Relaxed structures: amorphous Al39Ca37Si24 oxynitride with 17% N

A learned potential made each cell by melting and quenching, and DFT then relaxed it at 0 K.

A cell of the glass, with its volume free (Al17Ca16N9O48Si10), relaxed in r2SCAN+rVV10:
100
Lattice="10.8607 0 0 0 10.8607 0 0 0 10.8607" pbc="T T T"
O 0.04 4.082 0.121
O 7.892 10.067 0.182
O 5.788 0.814 0.27
O 0.872 0.334 0.403
O 2.946 4.446 1.04
O 6.71 5.367 0.99
O 9.293 6.051 0.964
O 10.067 8.947 1.011
Al 4.085 8.736 1.102
N 3.265 1.447 1.265
O 8.586 1.963 1.324
Si 2.095 0.23 1.506
Si 8.516 9.267 1.472
O 2.534 9.529 1.474
O 4.115 7.015 1.617
Si 7.911 6.204 1.779
N 7.575 7.901 1.935
Al 2.78 5.944 2.07
O 1.116 6.391 2.097
Al 3.083 3.083 2.224
Ca 10.468 4.669 2.396
O 5.043 9.526 2.49
Si 8.55 1.345 2.826
Ca 0.845 8.404 2.776
N 8.581 10.387 2.825
O 1.497 0.346 3.048
Ca 5.385 0.91 2.978
O 4.597 3.05 3.09
Al 6.261 8.478 3.144
N 1.562 3.286 3.235
Ca 5.611 5.008 3.164
O 8.089 5.366 3.188
Al 0.748 1.801 3.735
O 7.255 1.9 3.651
N 9.817 1.884 3.829
N 3.183 5.512 3.839
O 5.487 7.157 3.95
O 9.764 8.206 4.114
Si 8.726 9.47 4.304
Al 1.639 4.718 4.437
Al 3.772 7.096 4.421
O 10.859 5.502 4.579
O 7.193 9 4.649
O 2.485 8.342 4.671
Ca 8.321 3.723 4.849
Ca 2.876 10.657 5.087
O 4.8 0.797 5.155
Al 10.133 6.921 5.302
Ca 4.221 2.983 5.381
Al 9.847 1.089 5.502
O 0.832 1.327 5.543
O 6.27 4.653 5.625
O 9.302 10.286 5.607
Ca 6.524 7.138 5.953
O 1.793 4.041 6.067
O 4.214 7.1 6.112
O 8.72 6.868 6.422
O 8.654 1.928 6.467
O 0.412 7.598 6.476
Al 2.098 8.156 6.478
Ca 6.551 0.799 6.679
Al 1.427 2.516 6.801
O 9.65 4.377 7.094
O 2.479 9.762 7.066
Si 5.972 4.329 7.225
O 3.011 1.986 7.315
O 5.737 2.733 7.362
Si 4.123 6.494 7.626
N 4.408 4.828 7.732
Ca 0.949 5.358 7.744
Al 9.378 2.791 7.822
Al 8.699 5.67 7.751
Ca 9.863 8.699 7.949
O 0.176 2.171 7.982
N 2.591 7.119 7.987
O 7.1 5.099 8.102
O 5.383 7.312 8.288
Al 3.756 3.205 8.454
Ca 1.59 0.297 8.59
Ca 4.316 9.344 8.594
O 6.41 10.476 8.753
O 9.566 6.444 9.036
O 2.195 3.733 9.097
O 10.114 10.585 9.21
O 8.529 2.793 9.306
O 0.983 8.777 9.502
Si 2.033 7.505 9.581
O 3.529 0.267 9.723
O 4.615 2.739 9.975
N 1.236 6.168 10.122
O 3.372 8.028 10.311
Si 6.442 10.319 10.361
Ca 10.12 1.913 10.517
Al 10.362 5.815 10.499
Ca 5.464 6.702 10.496
Al 1.748 4.484 10.579
Al 10.854 9.794 10.558
Si 4.222 1.328 10.695
Ca 6.993 3.062 10.788
O 5.478 9.069 10.767

A cell of the glass, with its volume free (Al16Ca16N10O47Si11), relaxed in r2SCAN+rVV10:
100
Lattice="10.9443 0 0 0 10.9443 0 0 0 10.9443" pbc="T T T"
O 10.177 3.902 0.061
N 2.265 2.357 0.258
Ca 4.423 7.418 0.458
O 1.954 7.026 0.554
Ca 6.629 9.833 0.57
N 4.808 0.969 0.692
N 10.644 1.395 0.801
O 7.436 5.003 0.758
O 7.905 7.871 0.794
Al 1.409 1.191 1.47
O 7.425 1.645 1.466
O 9.611 9.881 1.459
O 1.835 10.427 1.499
O 5.459 3.333 1.654
Si 5.839 1.71 1.812
Ca 3.24 3.885 1.855
Si 6.311 4.729 1.937
Al 9.21 8.196 1.857
O 5.102 5.801 2.003
O 5.142 8.837 1.999
Si 1.394 6.738 2.096
Ca 10.135 4.631 2.226
N 10.747 7.27 2.413
O 1.444 5.123 2.457
Ca 3.886 10.55 2.458
Ca 9.079 0.909 2.776
O 2.311 1.954 2.868
Ca 0.548 9.634 3.133
O 5.6 1.001 3.24
O 2.402 7.535 3.174
O 7.102 4.441 3.296
O 8.667 8.108 3.532
Ca 4.95 7.332 3.791
O 9.489 2.806 3.936
O 0.329 0.8 4.009
Si 1.966 1.201 4.289
O 9.41 5.434 4.263
Al 10.039 7.048 4.293
Al 8.336 4.083 4.425
N 3.095 0.087 4.744
Al 1.995 7.679 4.928
O 8.723 10.402 4.891
O 4.009 5.282 5.006
Al 8.061 8.742 5.048
Ca 5.431 0.047 5.236
Al 10.658 2.189 5.192
Ca 1.624 4.625 5.161
O 0.644 6.603 5.243
O 6.339 8.683 5.307
O 1.087 9.135 5.265
O 1.572 2.35 5.39
O 7.288 1.407 5.669
O 3.414 8.234 5.789
O 9.234 7.719 5.938
O 7.788 4.113 6.067
Al 2.595 9.925 6.133
Si 8.497 0.413 6.196
O 10.633 3.763 6.198
Si 4.181 4.718 6.517
Al 6.855 2.79 6.636
N 9.889 1.245 6.721
Ca 9.335 5.579 6.718
N 5.081 3.264 6.889
O 2.7 4.405 7.093
Ca 5.26 8.124 7.258
Ca 0.03 8.603 7.283
O 4.136 10.305 7.308
O 7.883 10.431 7.39
O 1.457 10.603 7.361
Ca 2.588 2.201 7.517
O 4.921 5.886 7.48
Al 10.247 2.903 7.665
Al 0.161 0.491 8.158
N 6.894 2.085 8.422
Si 5.45 2.955 8.557
O 9.347 4.127 8.579
Al 7.218 0.316 8.798
N 0.502 2.158 8.766
O 1.274 7.686 8.793
Si 4.209 10.154 8.95
Si 5.14 5.772 9.144
O 4.136 2.349 9.263
O 5.787 10.371 9.305
O 5.798 4.287 9.428
O 10.666 10.294 9.448
O 0.767 5.121 9.474
O 3.792 8.714 9.501
O 3.109 0.199 9.689
Al 1.95 6.379 9.689
N 6.153 6.956 9.688
Si 10.147 4.978 9.76
O 3.626 5.798 9.794
O 9.234 6.275 9.953
O 8.225 0.286 10.22
Ca 1.657 9.314 10.301
Al 0.52 2.571 10.527
Ca 7.999 2.812 10.549
Si 3.608 1.517 10.605
Al 7.612 6.533 10.667
Al 9.82 10.909 10.912

A cell of the glass, with its volume free (Al18Ca16N10O48Si10), relaxed in r2SCAN+rVV10:
102
Lattice="10.8534 0 0 0 10.8534 0 0 0 10.8534" pbc="T T T"
O 2.413 4.165 0.034
Ca 1.415 1.901 0.13
Al 5.139 7.442 0.087
O 4.826 5.729 0.215
Si 9.248 2.898 0.292
O 0.141 6.077 0.293
Ca 6.858 4.652 0.393
Al 9.831 7.338 0.368
Ca 1.946 9.396 0.417
O 10.778 3.458 0.663
O 7.721 9.584 0.689
Ca 7.116 1.078 0.783
Si 4.277 1.731 1.081
O 5.282 2.97 1.097
N 8.232 6.794 1.14
O 10.824 8.561 1.293
O 1.124 0.227 1.63
N 8.312 3.169 1.689
Ca 9.762 10.556 1.7
O 5.007 0.476 1.819
O 5.5 7.925 1.792
Al 7.433 8.245 1.925
O 2.938 2.023 1.993
Ca 3.747 4.244 2.194
Ca 9.588 5.188 2.332
O 2.593 8.719 2.508
O 3.012 6.2 2.67
Al 3.973 7.667 2.716
Al 0.878 8.315 2.789
Al 1.983 0.828 3.001
N 8.544 0.685 3.376
Al 8.452 2.494 3.378
O 0.391 6.694 3.354
Al 4.795 0.642 3.598
N 7.934 8.78 3.635
O 1.56 4.056 3.814
Al 1.768 5.771 3.803
O 3.188 0.123 4.101
O 0.947 1.572 4.218
O 4.583 2.295 4.246
N 5.021 4.968 4.202
O 0.547 9.266 4.21
Si 7.621 10.377 4.183
O 6.004 10.596 4.348
O 7.087 2.966 4.397
N 9.782 3.434 4.471
O 8.442 5.767 4.453
O 4.443 7.617 4.471
Si 0.562 3.091 4.673
Si 5.608 3.488 4.75
Ca 6.736 7.141 4.759
Ca 9.836 7.611 4.912
Si 4.202 6.092 5.138
Ca 2.65 9.135 5.315
O 2.56 6.126 5.376
Si 9.179 4.733 5.48
Ca 10.414 10.85 5.453
O 8.037 10.663 5.834
Ca 3.082 1.724 6.051
O 10.361 5.657 6.166
O 1.038 3.117 6.294
O 5.592 3.369 6.398
Ca 7.587 2.067 6.629
O 4.951 6.067 6.608
O 8.324 4.172 6.737
O 1.649 10.735 6.671
O 6.937 8.143 6.847
N 9.853 8.839 6.828
Al 8.145 9.379 7.038
Ca 1.405 5.6 7.315
O 9.693 1.598 7.646
Al 5.497 4.62 7.641
O 4.216 8.332 7.742
O 4.212 1.127 7.828
Al 0.221 2.709 7.86
Al 5.748 7.344 7.87
O 1.147 7.844 8.303
Si 10.5 8.554 8.326
Si 1.495 10.85 8.27
Ca 8.826 5.482 8.516
O 6.503 5.799 8.488
O 1.352 1.576 8.673
O 8.044 10.184 8.684
O 0.344 4.202 8.801
N 4.579 3.693 8.913
O 2.996 6.093 8.864
Al 2.899 7.879 8.851
O 0.025 10.212 8.879
Ca 4.842 10.131 9.035
Al 9.387 0.526 9.054
Si 4.724 2.039 9.086
O 2.533 9.984 9.127
O 6.13 1.343 9.54
N 9.43 7.916 9.5
O 6.206 8.166 9.638
Al 3.703 4.911 9.946
Al 7.863 8.821 9.94
O 8.583 3.87 9.998
O 3.737 1.421 10.414
Al 0.763 4.649 10.506
O 3.649 8.217 10.47
N 9.418 1.254 10.686

A cell of the glass, with its volume free (Al16Ca16N10O47Si11), relaxed in r2SCAN+rVV10:
100
Lattice="10.8627 0 0 0 10.8627 0 0 0 10.8627" pbc="T T T"
O 5.63 9.946 0.03
Si 1.921 5.546 0.228
Si 9.448 9.475 0.214
O 2.896 9.844 0.327
Al 4.21 0.075 0.538
O 9.283 3.253 0.621
Ca 4.303 8.125 0.717
Al 3.205 2.787 0.769
O 0.102 9.753 0.907
O 0.607 4.947 0.967
O 2.284 6.967 0.963
O 1.658 1.971 1.147
Al 8.925 1.649 1.151
O 8.411 8.729 1.204
O 7.097 5.11 1.465
Ca 4.761 5.256 1.799
Ca 7.033 10.299 1.778
Al 8.276 3.868 1.937
N 7.407 2.116 2.129
O 4.839 0.346 2.221
O 4.231 3.023 2.338
O 10.143 1.352 2.41
Si 0.87 1.721 2.586
Al 0.61 9.605 2.623
Al 5.647 1.905 2.702
Al 0.58 4.662 2.723
O 2.619 5.007 2.677
Ca 8.71 7.032 2.672
Al 2.383 6.844 2.821
O 4.163 7.232 2.871
O 9.561 4.558 3.008
O 1.42 0.273 3.227
O 1.891 8.526 3.206
O 10.17 8.741 3.408
N 1.171 3.054 3.63
O 0.808 6.238 3.705
Ca 3.711 9.67 3.737
Al 3.026 3.619 3.825
O 7.002 7.67 3.859
O 7.112 10.36 3.979
Ca 8.341 1.321 4.289
O 6.091 2.09 4.422
Al 0.018 7.643 4.561
Ca 5.251 6.577 4.763
Si 6.808 9.012 4.811
O 3.583 2.117 4.852
O 9.496 6.598 5.033
O 3.712 4.742 5.108
Ca 10.315 4.493 5.308
Ca 1.584 1.069 5.419
N 5.222 8.835 5.432
Si 5.034 2.009 5.624
O 10.05 0.605 5.663
O 0.587 8.562 5.971
O 7.929 8.836 6.007
Al 8.26 7.096 6.168
O 2.817 10.003 6.152
O 8.789 2.904 6.281
O 6.834 6.099 6.467
O 5.074 0.742 6.61
O 0.404 2.577 6.662
O 5.401 3.218 6.715
Al 4.565 9.94 6.683
Si 9.82 1.731 6.814
Al 3.902 4.173 6.764
Si 1.746 9.067 6.995
O 1.113 4.916 7.225
Ca 9.69 9.587 7.332
O 2.844 2.869 7.373
O 9.257 7.19 7.6
O 2.438 7.742 7.63
Si 1.357 3.357 7.746
Ca 7.393 4.2 7.714
Ca 5.421 7.23 7.927
N 3.839 5.398 8.118
Al 2.137 6.097 8.062
O 1.138 9.958 8.201
N 9.731 0.969 8.289
O 4.824 9.4 8.313
O 7.103 0.131 8.684
Ca 5.483 1.896 8.821
O 7.196 8.195 8.993
Si 8.655 7.376 9.123
O 7.709 2.491 9.238
O 0.889 3.017 9.223
Si 8.367 1.019 9.259
Al 6.261 9.621 9.287
O 5.759 4.09 9.626
N 8.297 5.797 9.632
O 1.358 6.117 9.644
Si 4.422 5.073 9.703
N 9.778 8.526 9.733
Ca 0.719 0.831 9.893
Ca 10.17 4.489 9.993
Ca 1.306 8.508 10.138
N 5.202 6.394 10.452
O 4.083 1.637 10.635
Al 6.819 5.436 10.564
N 8.863 0.285 10.798
N 3.221 4.457 10.82

A cell of the glass, with its volume free (Al18Ca16N10O48Si10), relaxed in r2SCAN+rVV10:
102
Lattice="10.9951 0 0 0 10.9951 0 0 0 10.9951" pbc="T T T"
O 2.156 8.861 0.032
O 1.413 0.582 0.063
Al 10.755 1.413 0.133
Ca 2.419 6.569 0.052
N 0.557 3.117 0.255
O 9.836 5.468 0.303
Al 3.906 9.269 0.382
N 3.849 2.352 0.536
Al 7.352 1.205 0.602
O 5.79 0.359 0.679
Al 2.09 2.118 0.92
O 7.612 7.067 0.924
Al 9.355 7.111 0.894
Si 10.778 4.376 1.14
Ca 0.039 9.622 1.099
O 6.261 4.533 1.3
O 3.701 5.11 1.346
Al 4.73 3.676 1.456
Ca 5.559 6.651 1.729
N 10.268 0.767 1.767
O 0.955 5.303 1.832
O 3.71 9.641 2.103
O 9.647 3.747 2.17
O 7.603 1.686 2.282
O 10.128 7.765 2.327
O 2.905 7.182 2.542
Al 9.342 2.052 2.587
Al 2.524 5.437 2.592
Ca 4.53 0.833 2.689
O 2.201 1.739 2.676
Si 2.716 8.715 3.061
O 5.002 3.067 3.229
Ca 7.361 3.901 3.232
N 1.151 9.212 3.312
Si 10.669 8.436 3.724
Ca 7.843 10.835 3.801
Ca 0.31 0.377 3.902
O 5.664 5.535 4.028
Al 2.373 2.722 4.102
N 2.812 4.506 4.093
O 9.677 9.628 4.198
O 8.098 6.243 4.346
N 9.216 2.091 4.444
O 5.537 10.569 4.396
Al 4.544 4.233 4.507
O 6.056 8.032 4.473
O 3.503 8.79 4.527
Si 6.604 6.557 4.878
O 10.825 7.286 4.901
O 10.329 4.67 5.028
Si 5.024 9.19 5.029
N 0.92 2.547 5.157
Si 10.335 3.057 5.288
Al 9.534 6.17 5.344
O 3.205 1.655 5.412
Ca 1.399 5.526 5.538
O 7.188 3.401 5.919
O 7.731 0.274 5.958
O 1.012 0.058 6.15
Si 1.778 1.56 6.283
Al 8.303 1.989 6.265
O 4.758 4.126 6.294
N 6.537 6.133 6.547
O 8.062 8.282 6.516
Ca 2.299 9.24 6.463
O 4.778 9.193 6.653
O 9.846 2.777 6.838
Si 6.286 4.422 6.817
Al 8.287 9.929 6.943
O 9.285 6.198 7.139
O 2.112 7.16 7.074
Ca 5.682 0.306 7.199
Si 7.841 6.93 7.4
O 1.698 4.625 7.577
O 9.771 10.404 7.76
N 1.659 1.749 7.946
Al 0.355 0.336 7.979
O 7.887 1.699 8.055
Ca 3.531 3.287 8.283
Si 2.082 6.048 8.262
O 6.542 4.238 8.416
O 7.336 10.118 8.431
Ca 5.049 7.472 8.498
O 1.23 9.867 8.592
Ca 0.104 3.377 8.682
Ca 10.637 8.063 8.709
N 5.13 1.742 8.842
O 7.364 7.093 8.924
Al 8.669 0.367 9.032
Al 6.699 2.559 9.023
O 3.523 5.907 9.02
O 10.323 1.156 9.398
O 0.963 6.415 9.369
Al 2.087 10.341 10.011
O 3.817 10.551 10.13
Al 4.673 1.113 10.462
Ca 7.381 8.917 10.486
O 7.458 2.667 10.59
Ca 7.578 5.053 10.608
O 8.317 0.032 10.723
O 9.754 8.347 10.682
O 4.962 8.006 10.855

A cell of the glass, with its volume free (Al17Ca16N9O48Si10), relaxed in r2SCAN+rVV10:
100
Lattice="10.8539 0 0 0 10.8539 0 0 0 10.8539" pbc="T T T"
O 10.674 3.364 0.027
O 3.839 5.42 0.006
Al 8.821 10.003 0.051
N 2.365 10.68 0.228
O 3.596 2.209 0.328
N 10.021 6.966 0.389
O 7.196 6.125 0.615
Ca 8.591 2.819 0.834
Al 3.592 3.908 0.911
O 6.404 2.263 1.137
Ca 1.291 1.832 1.232
O 4.979 8.521 1.251
O 1.48 6.639 1.402
O 8.884 9.552 1.769
O 2.14 3.886 1.878
Ca 0.098 4.873 1.955
Ca 3.721 6.859 2.009
O 4.789 3.869 2.264
Ca 6.975 8.343 2.3
Ca 10.72 8.154 2.514
Ca 3.906 10.095 2.519
O 8.691 1.446 2.649
Si 5.632 2.484 2.585
O 8.987 4.093 2.607
Ca 6.912 5.147 2.727
O 0.229 10.734 2.819
Al 9.28 10.737 2.945
O 4.964 1.131 3.059
O 5.639 6.798 3.406
O 2.399 8.457 3.362
Al 9.416 2.724 3.608
N 0.392 2.491 3.656
O 9.04 6.999 3.72
O 6.509 2.957 3.932
O 5.695 9.393 3.925
O 2.48 0.802 3.993
Si 0.824 0.897 3.991
Ca 2.548 3.632 4.144
O 8.668 10.158 4.473
Ca 6.512 0.381 4.678
Al 5.748 7.876 4.772
O 7.471 5.264 4.9
Si 1.877 8.517 4.877
O 0.239 8.543 4.973
Si 8.376 6.592 5.126
O 8.81 2.669 5.276
O 0.149 0.385 5.39
Al 7.355 3.623 5.372
O 3.939 5.036 5.433
Al 3.18 0.455 5.63
Al 9.971 9.807 5.57
O 2.224 7.103 5.659
O 7.324 7.734 5.67
O 2.537 9.665 5.796
O 1.297 4.416 6.007
Ca 0.056 2.653 6.206
Si 3.631 6.387 6.196
O 4.694 7.607 6.152
N 4.855 0.227 6.409
O 2.258 1.694 6.54
O 9.289 6.162 6.473
Ca 0.681 6.165 7.018
O 4.995 2.868 7.126
O 7.509 3.9 7.175
O 9.489 9.577 7.249
Ca 3.038 3.817 7.301
Si 4.937 1.282 7.725
Ca 3.681 9.241 7.743
Al 8.684 5.112 7.784
O 3.215 6.103 7.795
Ca 7.127 8.265 7.933
O 10.744 1.228 8.084
Al 1.771 1.264 8.215
Al 6.212 3.399 8.345
O 10.088 4.154 8.316
Al 10.541 10.353 8.386
O 1.509 10.154 8.486
Ca 8.682 1.983 8.601
N 3.566 0.951 8.761
N 6.308 1.556 8.753
O 1.58 3.027 8.928
O 5.505 4.957 8.943
O 8.022 6.268 8.971
N 4.997 7.93 9.145
Al 4.264 6.265 9.306
Si 0.405 3.997 9.507
O 0.963 5.549 9.687
O 7.574 3.686 9.752
Al 6.878 5.258 10.011
O 1.577 8.089 10.069
Si 1.3 9.731 10.164
N 10.49 10.042 10.194
N 7.514 8.819 10.348
Si 3.646 0.736 10.432
Al 6.469 1.17 10.546
Al 5.62 8.884 10.54
O 8.202 0.799 10.584
Al 8.396 7.202 10.59
Si 0.759 6.84 10.801
O 5.145 10.827 10.777
